Relaxed point defects in In7Ir8K15O30 (Cm)

Each is one defect in a periodic cell, named by the atoms that it adds and removes. Nearby atoms may have rearranged, and its site needn't be the most stable one. Unless it was free, the lattice is the bulk crystal's, which may come from another functional.

K in place of one O atom (In7Ir8K16O29, charge +2, atomic moments summing to 1 μB), loosely relaxed in r2SCAN:
60
Lattice="7.5312 0 -5.9923 0.9337 8.1706 5.9832 0.9337 -8.1706 5.9832" pbc="T T T"
K 7.18 -0.47 -3.012
K 4.851 0.894 -3.009
O 6.648 1.585 -1.213
O 6.633 -1.759 -1.06
O 6.649 4.984 -1.075
O 6.617 -5.053 -0.977
O 3.594 -0.074 -0.99
In 5.602 -0.077 -0.05
In 5.622 3.216 -0.097
In 5.613 -3.354 -0.032
Ir 2.772 -1.694 0.009
Ir 8.437 -1.676 -0.008
Ir 2.777 1.573 0.02
Ir 8.412 1.62 -0.044
Ir 8.371 4.935 -0.005
In 8.418 8.034 -0.048
Ir 8.447 -4.965 0.062
O 7.542 -0.021 0.928
O 7.525 3.268 0.943
O 7.459 -6.6 1.031
O 7.585 -3.261 0.995
O 1.887 -0.079 1.036
O 4.665 1.624 0.986
O 4.821 4.961 0.987
O 4.763 -5.141 1.07
O 4.591 -1.707 1.062
K 6.845 -4.737 2.824
K 4.006 -3.566 2.813
K 3.848 0.155 2.803
K 3.824 3.332 2.834
K 6.641 4.938 2.843
K 6.522 -1.601 2.949
K 6.645 1.641 2.876
K 1.156 1.84 2.887
K 3.814 6.544 2.895
K 3.234 -6.503 2.999
K 1.941 -1.844 3.1
O 4.394 -1.705 4.584
O 4.631 -5.092 4.839
O 1.707 0.002 4.925
O 7.433 -0.025 4.884
O 4.783 1.614 4.853
O 4.628 4.924 4.894
O 1.929 6.412 4.915
O 1.72 -3.375 5.04
O 1.75 3.271 4.999
O 1.838 -6.531 5.057
In 3.772 -3.269 5.885
In 3.736 -0.078 5.856
Ir 6.587 1.54 5.939
In 3.728 3.204 5.949
Ir 6.858 -1.674 6.071
O 2.834 -4.947 6.944
O 5.729 -0.122 6.851
O 2.763 -1.653 7.019
O 2.672 1.586 6.99
O 2.745 4.895 6.956
K 1.746 -0.088 8.816
K 1.939 -3.246 8.873
K 1.72 3.357 8.912

K in place of one O atom (In7Ir8K16O29, charge -2, atomic moments summing to 0.9 μB), loosely relaxed in r2SCAN:
60
Lattice="7.5312 0 -5.9923 0.9337 8.1706 5.9832 0.9337 -8.1706 5.9832" pbc="T T T"
K 5.512 0.08 -3.022
O 6.698 -1.64 -1.061
O 6.699 1.619 -1.078
O 6.695 -4.989 -0.967
O 3.737 0.025 -1.015
O 6.604 4.986 -0.929
In 5.67 -3.282 -0.011
Ir 2.853 -1.625 -0.031
In 5.698 -0.013 0.042
Ir 2.857 1.654 0.021
In 5.688 3.278 0.003
Ir 8.433 -1.649 0.165
In 8.252 7.67 0.431
O 1.982 -0.01 0.937
O 4.737 -4.979 1.046
O 7.634 3.323 1.04
O 7.497 -6.54 1.053
O 4.642 -1.641 1.067
O 4.747 1.633 1.092
O 4.708 4.946 1.115
O 7.53 -3.269 1.187
O 7.544 0.015 1.225
K 3.729 -3.439 2.792
K 6.715 5.133 2.772
K 6.593 -4.907 2.881
K 3.513 0.357 2.914
K 0.808 1.339 2.857
K 3.904 3.309 2.858
K 3.74 6.584 2.942
K 3.807 -6.542 2.961
K 6.653 1.774 2.964
K 1.329 -1.666 3.139
K 8.454 -1.693 3.223
K 5.872 -1.25 3.24
K 1.104 4.163 3.16
O 3.852 -1.64 4.517
O 2.155 2.579 4.667
O 4.716 4.953 4.846
O 4.708 -4.929 4.891
O 4.872 1.568 4.883
O 1.976 6.494 4.897
O 2.031 -6.274 5.014
O 7.469 0.012 4.987
O 1.702 -3.292 5.145
O 1.715 -0.042 5.148
In 3.745 3.218 5.894
In 3.753 -3.2 5.953
In 3.755 -0.068 5.971
Ir 6.619 1.611 6.019
Ir 0.962 -4.925 6.124
Ir 6.589 -1.615 6.118
Ir 0.971 1.594 6.061
Ir 0.954 4.984 6.086
O 2.872 4.94 6.943
O 2.874 -4.964 7.025
O 5.648 0.054 7.033
O 2.806 1.65 7.108
O 2.71 -1.66 7.246
K 1.846 3.536 8.936
K 1.916 0.672 9.21

K in place of one In atom (In6Ir8K16O30, charge -2), loosely relaxed in r2SCAN:
60
Lattice="7.5312 0 -5.9923 0.9337 8.1706 5.9832 0.9337 -8.1706 5.9832" pbc="T T T"
K 5.766 -0.002 -3.089
O 6.617 -1.652 -1.124
O 6.617 1.648 -1.125
O 6.638 -4.951 -1.015
O 3.685 -0.002 -1.01
O 6.638 4.948 -1.015
In 5.628 -3.273 -0.026
Ir 8.419 -1.65 0.018
Ir 2.82 -1.622 0.032
In 5.635 -0.001 -0.025
Ir 2.82 1.619 0.031
Ir 8.418 1.647 0.019
In 5.628 3.269 -0.027
Ir 8.47 4.906 0.03
O 7.535 -6.517 1.036
O 7.564 -3.313 1.04
O 7.534 -0.002 1.012
O 7.564 3.309 1.041
O 7.535 6.513 1.036
O 4.749 -4.953 1.087
O 4.661 -1.636 1.102
O 1.939 -0.001 1.06
O 4.661 1.632 1.102
O 4.749 4.949 1.086
K 3.758 -6.609 2.89
K 6.595 -4.924 2.869
K 3.717 -3.327 2.886
K 0.972 -1.649 2.928
K 6.702 -1.647 2.919
K 0.972 1.647 2.928
K 6.702 1.643 2.919
K 3.718 3.323 2.885
K 6.595 4.921 2.87
K 3.758 6.606 2.89
K 3.779 -0.002 3.001
O 4.933 -1.95 4.724
O 4.933 1.946 4.724
O 4.638 -5.02 4.892
O 1.47 -0.001 4.85
O 7.465 -0.002 4.938
O 4.637 5.017 4.893
O 1.929 -6.467 4.962
O 1.755 -3.267 4.981
O 1.755 3.263 4.981
O 1.929 6.462 4.963
K 3.759 -0.002 5.883
Ir 0.939 -4.909 6.022
In 3.747 -3.234 5.973
Ir 6.608 -1.637 5.993
Ir 6.608 1.635 5.993
In 3.748 3.23 5.973
O 2.805 -4.968 6.99
O 2.804 4.964 6.99
O 5.913 -0.001 7.102
O 2.637 -1.852 7.188
O 2.637 1.848 7.187
K 1.88 -0.002 8.78
K 1.815 -3.395 8.976
K 1.816 3.391 8.976
In 1.888 -0.002 11.939

K in place of one In atom (In6Ir8K16O30, charge -1, atomic moments summing to 1 μB), loosely relaxed in r2SCAN:
60
Lattice="7.5312 0 -5.9923 0.9337 8.1706 5.9832 0.9337 -8.1706 5.9832" pbc="T T T"
K 5.75 -0.001 -3.076
O 6.623 -1.648 -1.117
O 6.624 1.645 -1.117
O 6.629 -4.959 -1.004
O 3.68 -0.002 -1.007
O 6.629 4.955 -1.004
In 5.619 -3.272 -0.027
Ir 2.816 -1.625 0.034
Ir 8.419 -1.642 0.016
In 5.624 -0.002 -0.019
Ir 2.816 1.621 0.033
Ir 8.42 1.639 0.016
In 5.619 3.268 -0.027
O 7.528 -6.517 1.03
O 7.573 -3.292 1.019
O 7.535 -0.002 1.017
O 7.573 3.289 1.019
O 7.528 6.513 1.03
O 4.754 -4.967 1.088
O 4.658 -1.639 1.1
O 1.941 -0.002 1.061
O 4.658 1.636 1.1
O 4.754 4.963 1.087
K 3.747 -6.606 2.902
K 6.607 -4.911 2.87
K 3.724 -3.322 2.888
K 0.971 -1.647 2.917
K 6.7 -1.646 2.909
K 0.972 1.644 2.917
K 6.7 1.642 2.909
K 3.724 3.32 2.888
K 6.607 4.908 2.871
K 3.747 6.602 2.902
K 3.786 -0.002 2.989
O 4.956 -1.939 4.748
O 4.956 1.935 4.748
O 4.635 -5.019 4.893
O 1.47 -0.002 4.905
O 7.471 -0.002 4.929
O 4.635 5.015 4.893
O 1.926 -6.463 4.967
O 1.755 -3.257 4.98
O 1.755 3.254 4.98
O 1.926 6.459 4.966
K 3.759 -0.002 5.885
Ir 0.94 -4.907 6.021
In 3.749 -3.245 5.974
Ir 6.612 -1.634 5.988
Ir 6.612 1.63 5.987
In 3.749 3.241 5.974
Ir 0.94 4.903 6.022
O 2.801 -4.964 6.991
O 5.94 -0.002 7.039
O 2.801 4.96 6.991
O 2.612 -1.844 7.167
O 2.613 1.84 7.167
K 1.876 -0.002 8.799
K 1.818 -3.389 8.98
K 1.818 3.385 8.98
In 1.897 -0.002 11.939

Ir in place of one O atom (In7Ir9K15O29, charge +1, atomic moments summing to 1.9 μB), loosely relaxed in r2SCAN:
60
Lattice="7.5312 0 -5.9923 0.9337 8.1706 5.9832 0.9337 -8.1706 5.9832" pbc="T T T"
K 5.448 0.333 -3.008
O 6.69 -1.639 -1.114
O 6.68 1.661 -1.11
O 6.627 -4.993 -0.992
O 3.688 0.001 -0.991
O 6.635 5.017 -1.005
In 5.642 3.272 -0.057
Ir 8.463 -4.895 0.017
In 5.658 -3.245 -0.017
Ir 2.829 -1.632 0.023
Ir 8.468 -1.632 0.018
In 5.671 -0.003 -0.033
Ir 2.834 1.641 0.013
O 7.479 -6.455 0.991
O 7.593 -3.256 1.001
O 1.986 0.016 1.002
O 7.594 0.003 0.999
O 7.6 3.257 0.965
O 4.69 4.96 1.028
O 4.751 -4.959 1.069
O 4.668 -1.628 1.075
O 4.686 1.662 1.061
Ir 7.432 6.401 1.44
K 6.657 -4.829 2.843
K 3.682 -6.539 2.949
K 3.763 -3.315 2.855
K 6.642 -1.639 2.894
K 3.784 0.044 2.855
K 6.662 1.521 2.909
K 0.908 1.563 2.886
K 3.605 3.232 2.859
K 3.827 6.568 2.948
K 1.248 -1.617 3.062
K 6.324 4.407 3.058
O 4.724 -1.638 4.796
O 4.777 1.658 4.842
O 4.671 -4.971 4.854
O 7.389 -0.013 4.94
O 1.807 3.222 4.927
O 4.639 4.975 4.917
O 1.92 -6.452 4.971
O 1.786 -3.268 4.991
O 1.793 0.007 4.986
O 1.954 6.422 4.953
In 3.737 -3.267 5.936
In 3.73 0.01 5.94
In 0.975 -8.113 5.971
Ir 6.518 -1.603 5.988
Ir 0.936 1.633 5.985
Ir 6.574 1.632 5.978
In 3.778 3.244 5.956
Ir 0.98 4.876 6.001
O 2.787 -4.947 6.978
O 5.632 0.013 6.957
O 2.815 4.927 6.981
O 2.778 -1.634 7.06
O 2.754 1.651 7.057
K 1.872 -3.289 8.885
K 1.863 -0.014 8.864
K 1.819 3.344 8.928

Ir in place of one O atom (In7Ir9K15O29, charge +3), loosely relaxed in r2SCAN:
60
Lattice="7.5312 0 -5.9923 0.9337 8.1706 5.9832 0.9337 -8.1706 5.9832" pbc="T T T"
K 5.654 -0.005 -3.159
O 6.655 -1.659 -1.139
O 6.658 1.608 -1.088
O 6.596 -4.996 -0.991
O 3.686 -0.027 -0.972
O 6.526 4.824 -1.01
Ir 8.45 -4.81 0.007
In 5.628 -3.269 -0.041
Ir 2.835 -1.679 0.046
Ir 8.426 -1.635 0.019
In 5.655 -0.041 -0.037
Ir 8.448 1.604 0.027
Ir 2.892 1.663 0.026
In 5.596 3.174 0.004
O 7.531 -3.259 1.011
O 7.558 0.001 1.016
O 7.556 3.242 1.035
O 7.411 -6.376 1.112
O 4.766 -4.977 1.071
O 4.629 -1.657 1.071
O 2.103 -0.041 1.138
O 4.671 1.592 1.122
O 4.71 4.96 1.084
K 6.554 -1.665 2.835
K 3.832 -6.594 2.937
K 6.569 -4.856 2.924
K 3.698 -3.34 2.896
K 0.987 -1.629 2.936
K 6.613 1.642 2.937
K 3.723 3.268 2.906
K 6.617 4.915 2.875
K 3.831 -0.018 2.957
K 0.975 1.642 3.022
K 3.735 6.565 2.971
O 2.08 -6.187 4.803
O 4.647 -4.968 4.908
O 4.692 -1.689 4.904
O 7.16 -0.026 4.94
O 4.787 1.606 4.906
O 4.629 4.956 4.9
O 1.753 -3.231 4.967
O 1.753 -0.008 5.002
O 1.791 3.151 4.996
O 2.046 6.189 4.973
Ir 8.647 -1.336 5.203
In 3.685 -3.284 5.986
Ir 6.419 -1.691 5.981
In 3.681 0.002 5.996
Ir 6.551 1.612 6.014
In 3.815 3.223 5.983
Ir 0.973 4.719 6.006
In 1.308 -7.556 6.154
O 2.802 -4.944 7.004
O 5.631 -0.064 6.976
O 2.777 4.875 6.994
O 2.72 -1.64 7.083
O 2.755 1.663 7.056
K 1.821 -3.368 8.839
K 1.866 0.129 8.798
K 1.824 3.318 8.94

Ir in place of one O atom (In7Ir9K15O29, charge -1), loosely relaxed in r2SCAN:
60
Lattice="7.5312 0 -5.9923 0.9337 8.1706 5.9832 0.9337 -8.1706 5.9832" pbc="T T T"
K 5.553 0.076 -3.077
O 6.675 -1.667 -1.097
O 6.645 1.57 -1.091
O 6.629 -4.996 -1.023
O 3.707 -0.001 -1.016
O 6.618 5.068 -0.943
In 8.454 -8.139 -0.014
In 5.64 -3.285 -0.025
Ir 8.453 -1.69 0.034
Ir 2.835 -1.611 0.03
In 5.665 -0.044 0.005
Ir 2.843 1.633 0.006
In 5.697 3.269 -0.03
Ir 8.428 1.516 0.094
Ir 8.454 5.023 0.1
O 7.503 -6.471 1.01
O 7.55 -3.315 1.002
O 1.962 0 1.004
O 4.691 1.617 1.044
O 4.701 -4.95 1.071
O 4.656 -1.651 1.107
O 7.576 3.279 1.064
O 4.741 4.986 1.065
O 7.421 6.673 1.145
O 7.5 -0.191 1.152
K 0.899 1.426 2.767
K 3.952 3.289 2.794
K 6.683 -4.912 2.871
K 3.721 -3.293 2.887
K 0.945 -1.637 2.945
K 3.729 0.045 2.892
K 6.65 1.597 2.942
K 6.64 4.943 2.867
K 3.754 -6.548 2.951
K 6.555 -1.703 3.003
K 3.743 6.553 2.972
Ir 1.563 3.258 4.608
O 4.701 -4.978 4.875
O 4.761 -1.643 4.878
O 4.83 1.612 4.89
O 4.723 5.04 4.886
O 1.936 -6.458 4.958
O 1.806 -3.275 4.955
O 1.75 -0.076 5.028
O 7.425 0.02 4.973
O 1.914 6.545 5.006
In 3.74 3.281 5.909
Ir 0.948 -4.907 5.992
In 3.775 -3.267 5.963
Ir 6.557 -1.576 6.039
In 3.741 0.022 5.966
Ir 6.579 1.636 6.012
O 2.81 -4.949 6.967
O 2.783 -1.627 7.04
O 5.645 0.041 7.018
O 2.826 5.003 7.047
O 2.766 1.591 7.131
K 1.783 -3.05 8.793
K 1.829 0.008 8.898
K 1.867 3.305 8.904

Ir in place of one O atom (In7Ir9K15O29, charge -3), loosely relaxed in r2SCAN:
60
Lattice="7.5312 0 -5.9923 0.9337 8.1706 5.9832 0.9337 -8.1706 5.9832" pbc="T T T"
K 5.537 0.1 -3.075
O 6.671 -1.666 -1.112
O 6.625 1.572 -1.074
O 6.634 -5.006 -1.05
O 3.709 -0.01 -1.032
O 6.622 5.07 -0.937
In 8.454 -8.157 -0.013
In 5.646 -3.293 -0.026
Ir 8.447 -1.693 0.026
Ir 2.838 -1.615 0.03
In 5.669 -0.053 0.006
Ir 2.839 1.624 -0.003
In 5.687 3.273 -0.02
Ir 8.409 1.564 0.117
Ir 8.454 5 0.124
O 7.511 -6.469 1.008
O 7.56 -3.332 1.002
O 1.959 -0.003 1.01
O 4.679 1.591 1.043
O 4.738 -4.958 1.097
O 1.9 -3.156 1.086
O 4.656 -1.655 1.123
O 7.567 3.295 1.072
O 4.748 4.997 1.079
O 7.494 -0.227 1.161
O 7.392 6.717 1.173
K 0.859 1.385 2.8
K 4.005 3.28 2.796
K 3.759 -6.557 2.946
K 6.732 -4.911 2.888
K 3.721 -3.303 2.895
K 0.939 -1.635 2.942
K 3.715 0.052 2.892
K 6.653 1.589 2.916
K 6.656 4.955 2.859
K 6.539 -1.713 3.007
K 3.738 6.547 2.969
Ir 1.648 3.271 4.552
O 1.933 -6.462 4.938
O 4.694 -4.986 4.857
O 1.796 -3.289 4.931
O 4.749 -1.648 4.869
O 7.429 0.018 4.946
O 4.861 1.595 4.872
O 4.749 5.059 4.872
O 1.713 -0.061 5.023
O 1.925 6.543 4.996
In 3.757 3.281 5.913
Ir 0.95 -4.918 5.978
In 3.764 -3.269 5.986
Ir 6.549 -1.572 6.037
In 3.715 0.04 5.952
Ir 6.59 1.632 6.003
O 2.799 -4.971 6.965
O 5.644 0.051 7.016
O 2.772 -1.614 7.051
O 2.771 1.605 7.155
K 1.742 -2.997 8.833
K 1.821 0.026 8.893
K 1.863 3.311 8.89

Ir in place of one O atom (In7Ir9K15O29, charge +2, atomic moments summing to 0.9 μB), loosely relaxed in r2SCAN:
60
Lattice="7.5312 0 -5.9923 0.9337 8.1706 5.9832 0.9337 -8.1706 5.9832" pbc="T T T"
K 5.657 -0.02 -3.183
O 6.652 -1.66 -1.148
O 6.653 1.61 -1.087
O 6.598 -4.995 -0.987
O 3.691 -0.018 -0.978
O 6.538 4.828 -0.979
Ir 8.453 -4.814 0.01
In 5.625 -3.265 -0.037
Ir 2.838 -1.681 0.037
Ir 8.423 -1.636 0.014
In 5.654 -0.043 -0.039
Ir 8.448 1.601 0.027
Ir 2.89 1.673 0.022
In 5.599 3.181 0.019
O 7.528 -3.258 1.018
O 7.551 -0.003 1.019
O 7.419 -6.372 1.132
O 4.763 -4.966 1.078
O 4.649 -1.651 1.081
O 2.104 -0.021 1.14
O 4.677 1.591 1.124
O 7.557 3.231 1.053
O 4.685 4.927 1.109
K 3.832 -6.59 2.933
K 6.572 -4.846 2.936
K 3.692 -3.333 2.888
K 6.553 -1.664 2.884
K 0.987 -1.625 2.916
K 3.82 -0.01 2.945
K 3.712 3.263 2.908
K 6.607 4.912 2.869
K 0.969 1.647 3.018
K 6.624 1.617 2.957
K 3.741 6.567 2.969
O 2.097 -6.159 4.79
O 4.582 -1.68 4.832
O 4.662 -4.964 4.897
O 4.794 1.608 4.902
O 4.64 4.949 4.894
O 2.058 6.152 4.917
O 1.742 -3.237 4.961
O 7.161 -0.053 4.984
O 1.742 -0.005 4.994
O 1.803 3.145 4.984
Ir 8.671 -1.323 5.248
In 3.693 -3.265 5.963
Ir 6.418 -1.694 6.028
In 3.69 -0.018 5.968
Ir 6.553 1.609 6.028
In 3.813 3.221 5.976
Ir 0.978 4.719 6.017
In 1.305 -7.555 6.126
O 2.809 -4.925 6.998
O 5.611 -0.042 7
O 2.762 1.654 7.043
O 2.796 4.871 6.996
O 2.715 -1.642 7.085
K 1.875 0.116 8.788
K 1.824 -3.351 8.85
K 1.826 3.318 8.931

Ir in place of one O atom (In7Ir9K15O29, charge -2, atomic moments summing to 0.9 μB), loosely relaxed in r2SCAN:
60
Lattice="7.5312 0 -5.9923 0.9337 8.1706 5.9832 0.9337 -8.1706 5.9832" pbc="T T T"
K 5.54 0.096 -3.073
O 6.675 -1.667 -1.104
O 6.637 1.575 -1.078
O 6.631 -5 -1.038
O 3.709 -0.008 -1.023
O 6.616 5.068 -0.935
In 8.453 -8.151 -0.011
In 5.646 -3.289 -0.028
Ir 8.451 -1.691 0.031
Ir 2.837 -1.616 0.032
In 5.67 -0.048 0.004
Ir 2.841 1.628 0
In 5.692 3.271 -0.025
Ir 8.42 1.549 0.111
Ir 8.451 4.998 0.12
O 7.508 -6.467 1.005
O 7.554 -3.324 1.001
O 1.962 -0.003 1.003
O 4.685 1.602 1.04
O 4.719 -4.952 1.08
O 4.659 -1.654 1.113
O 7.564 3.285 1.072
O 4.741 4.994 1.069
O 7.496 -0.211 1.157
O 7.397 6.712 1.164
K 0.87 1.39 2.784
K 3.99 3.282 2.79
K 3.758 -6.549 2.948
K 6.71 -4.913 2.879
K 3.724 -3.3 2.892
K 0.942 -1.639 2.94
K 3.719 0.05 2.892
K 6.65 1.592 2.928
K 6.648 4.954 2.859
K 6.545 -1.709 3.007
K 3.738 6.547 2.973
Ir 1.622 3.263 4.568
O 1.934 -6.461 4.947
O 4.698 -4.98 4.868
O 1.805 -3.281 4.942
O 4.751 -1.647 4.873
O 4.849 1.601 4.883
O 4.741 5.049 4.881
O 1.733 -0.067 5.03
O 7.425 0.02 4.96
O 1.916 6.539 5.009
In 3.748 3.279 5.901
Ir 0.949 -4.912 5.983
In 3.768 -3.267 5.975
Ir 6.55 -1.572 6.04
In 3.725 0.033 5.957
Ir 6.585 1.634 6.007
O 2.806 -4.959 6.962
O 2.779 -1.621 7.046
O 5.64 0.048 7.017
O 2.775 1.601 7.144
O 2.837 5 7.059
K 1.759 -3.017 8.821
K 1.825 0.022 8.894
K 1.862 3.309 8.894

Ir in place of one K atom (In7Ir9K14O30, charge +2), loosely relaxed in r2SCAN:
60
Lattice="7.5312 0 -5.9923 0.9337 8.1706 5.9832 0.9337 -8.1706 5.9832" pbc="T T T"
K 5.72 0.017 -3.084
O 6.658 1.648 -1.052
O 6.616 -4.971 -0.99
O 6.661 -1.644 -1.038
O 3.653 -0.04 -0.95
O 6.65 4.965 -0.969
In 5.65 -3.266 0.025
Ir 2.814 -1.684 0.021
Ir 8.46 -1.631 -0.017
In 5.652 -0.011 -0.003
Ir 8.463 1.624 0.04
In 5.649 3.245 0.006
Ir 2.829 1.63 0.06
O 7.473 -6.419 0.987
O 7.591 -3.258 1.007
O 7.594 -0.013 0.999
O 7.597 3.272 1.026
O 4.741 -4.95 1.076
O 4.601 -1.659 1.092
O 4.633 1.62 1.104
O 4.771 4.955 1.08
O 7.376 6.301 1.127
O 2.164 0.015 1.153
Ir 0.708 -1.24 1.474
K 3.797 -6.571 2.946
K 6.607 -4.897 2.888
K 3.565 -3.202 2.935
K 6.631 -1.663 2.912
K 6.636 1.64 2.921
K 3.704 3.287 2.896
K 3.801 6.583 2.922
K 3.778 -0.06 3.03
K 0.922 1.557 2.977
K 6.654 4.853 3.012
O 1.957 6.376 4.83
O 1.98 -6.368 4.94
O 4.619 -5.03 4.943
O 4.872 -1.67 4.943
O 7.352 -0.027 4.935
O 4.772 1.622 4.872
O 4.639 5.042 4.894
O 1.796 -3.24 5.023
O 1.802 0.014 5.03
O 1.731 3.269 4.98
In 9.283 0.251 5.687
In 3.802 3.18 5.945
Ir 0.939 -4.854 6.014
In 3.759 -3.28 5.998
Ir 6.588 -1.648 6.028
In 3.751 -0.008 6.004
Ir 6.565 1.64 6.001
Ir 0.963 4.836 5.998
O 2.866 4.8 6.89
O 2.798 -4.97 7.012
O 2.751 -1.656 7.041
O 5.702 -0.012 6.989
O 2.766 1.65 7.082
K 1.859 -0.021 8.759
K 1.846 -3.331 8.896
K 1.855 3.442 8.941

Ir in place of one K atom (In7Ir9K14O30, charge +1, atomic moments summing to 0.9 μB), loosely relaxed in r2SCAN:
60
Lattice="7.5312 0 -5.9923 0.9337 8.1706 5.9832 0.9337 -8.1706 5.9832" pbc="T T T"
K 5.721 0.004 -3.086
O 6.659 1.655 -1.06
O 6.612 -4.971 -0.989
O 6.646 -1.643 -1.041
O 3.671 -0.037 -0.958
O 6.648 4.968 -0.974
Ir 8.469 -4.858 0.028
In 5.658 -3.259 0.029
Ir 2.832 -1.689 0.015
Ir 8.464 -1.628 0.002
In 5.659 -0.013 -0.001
Ir 8.462 1.632 0.042
In 5.645 3.248 0.007
Ir 2.836 1.633 0.051
O 7.456 -6.422 0.997
O 7.589 -3.264 1.02
O 7.573 0.007 1.017
O 7.593 3.283 1.028
O 4.736 -4.944 1.083
O 4.615 -1.66 1.108
O 4.642 1.62 1.107
O 4.757 4.942 1.086
O 7.366 6.284 1.148
O 2.177 0.001 1.162
Ir 0.709 -1.244 1.469
K 3.795 -6.574 2.95
K 6.607 -4.894 2.889
K 3.559 -3.197 2.934
K 6.637 -1.658 2.917
K 6.636 1.648 2.921
K 3.697 3.282 2.887
K 3.813 6.582 2.922
K 3.78 -0.057 3.028
K 0.924 1.548 2.976
K 6.649 4.847 3.019
O 1.973 6.361 4.82
O 1.97 -6.382 4.927
O 4.633 -5.019 4.924
O 4.845 -1.667 4.914
O 7.352 -0.015 4.925
O 4.765 1.624 4.864
O 4.649 5.026 4.886
O 1.808 -3.247 5.02
O 1.804 0.02 5.038
O 1.74 3.273 4.971
In 9.273 0.254 5.697
In 3.801 3.181 5.943
In 3.757 -3.274 5.988
Ir 6.572 -1.649 6.022
In 3.746 -0.017 6.002
Ir 6.558 1.643 6.001
Ir 0.964 4.843 5.994
O 2.869 4.803 6.889
O 2.798 -4.97 7.009
O 5.692 -0.009 6.988
O 2.778 -1.659 7.062
O 2.771 1.655 7.089
K 1.851 -0.028 8.753
K 1.847 -3.328 8.887
K 1.855 3.449 8.948

In in place of one O atom (In8Ir8K15O29, charge +1), loosely relaxed in r2SCAN:
60
Lattice="7.5312 0 -5.9923 0.9337 8.1706 5.9832 0.9337 -8.1706 5.9832" pbc="T T T"
K 5.53 0.025 -3.145
O 6.647 -1.601 -1.139
O 6.632 1.69 -1.08
O 6.573 -4.989 -1.027
O 3.62 -0.071 -1.002
O 6.566 4.961 -0.951
In 5.522 3.26 -0.067
Ir 8.435 -4.906 0.001
In 5.654 -3.25 -0.029
Ir 2.771 -1.696 0.043
Ir 8.429 -1.588 -0.013
In 5.611 -0.015 -0.046
Ir 2.76 1.59 0.021
Ir 8.37 1.789 0.103
Ir 8.357 4.771 0.125
O 7.551 -3.238 0.941
O 7.475 -6.513 0.955
O 1.895 -0.072 0.979
O 7.544 -0.023 1.006
O 4.628 1.576 1.018
O 7.459 6.546 1.023
O 4.613 -1.658 1.075
O 4.705 4.992 1.057
O 4.849 -4.959 1.179
O 7.401 3.265 1.16
K 0.74 1.293 2.724
K 4.42 3.266 2.825
K 6.744 -4.889 2.855
K 0.977 -1.684 2.927
K 3.65 0.067 2.874
K 6.653 5.046 2.894
K 3.771 -6.602 2.998
K 3.73 -3.278 2.964
K 6.453 -1.607 2.951
K 6.663 1.517 2.973
K 3.678 6.494 2.974
In 1.944 3.318 4.298
O 4.569 -4.996 4.894
O 4.723 -1.653 4.909
O 7.388 -0.017 4.94
O 4.766 1.647 4.937
O 1.869 -6.483 4.969
O 1.762 -3.242 4.983
O 1.724 0.116 5.027
O 4.627 4.937 4.961
O 1.85 6.331 5.023
In 9.368 -0.051 5.901
In 3.69 -3.277 6.032
Ir 6.534 -1.621 6.006
In 3.704 0.016 5.961
Ir 6.579 1.609 6.005
In 3.947 3.235 6.187
O 2.736 -4.991 6.987
O 2.72 -1.568 7.044
O 5.635 0 6.983
O 2.789 4.873 7.037
O 2.752 1.716 7.127
K 1.555 -2.829 8.817
K 1.838 0.113 8.857
K 1.819 3.32 8.988

In in place of one O atom (In8Ir8K15O29, charge -1), loosely relaxed in r2SCAN:
60
Lattice="7.5312 0 -5.9923 0.9337 8.1706 5.9832 0.9337 -8.1706 5.9832" pbc="T T T"
K 5.23 0.655 -2.994
O 6.681 1.661 -1.111
O 6.649 -4.988 -1.005
O 6.724 -1.676 -0.994
O 3.697 0.015 -1.008
O 6.651 5.062 -0.975
In 5.693 -0.019 -0.051
In 5.687 3.317 -0.07
Ir 8.463 -4.918 0.04
In 5.661 -3.259 0
Ir 2.854 -1.62 0.005
Ir 8.464 1.614 0.01
Ir 2.837 1.651 -0.017
Ir 8.472 -1.653 0.103
O 7.475 -6.508 0.985
O 4.746 -4.998 1.04
O 1.975 0.014 0.964
O 4.708 1.686 1.006
O 7.621 3.298 0.965
O 4.677 4.934 1.038
O 7.6 -3.284 1.069
O 4.663 -1.627 1.095
O 7.554 -0.023 1.073
In 7.489 6.521 1.831
K 3.797 -3.445 2.776
K 3.791 0.193 2.792
K 3.572 3.238 2.796
K 3.539 -6.515 2.918
K 6.714 -4.754 2.858
K 0.851 1.439 2.877
K 6.708 1.492 2.897
K 3.891 6.584 2.918
K 6.527 -1.638 3.029
K 6.24 4.272 3.051
K 1.631 -1.639 3.157
O 4.231 -1.652 4.499
O 1.925 2.911 4.729
O 4.689 -4.982 4.814
O 4.825 1.668 4.81
O 7.45 0.015 4.933
O 4.659 4.977 4.907
O 2.001 6.507 4.905
O 1.914 -6.436 4.958
O 1.746 -3.307 5.059
O 1.75 -0.008 5.066
In 3.764 -3.223 5.885
In 3.759 -0.049 5.872
In 3.702 3.234 5.886
Ir 6.588 1.633 5.955
Ir 6.566 -1.58 6.079
Ir 0.977 4.988 6.079
O 2.795 -4.946 6.956
O 5.603 0.077 6.956
O 2.747 1.63 7.045
O 2.865 4.945 6.973
O 2.827 -1.661 7.112
K 1.862 -0.058 8.819
K 1.797 3.415 8.906
K 1.916 -3.323 8.986
In 1.899 0.002 11.875
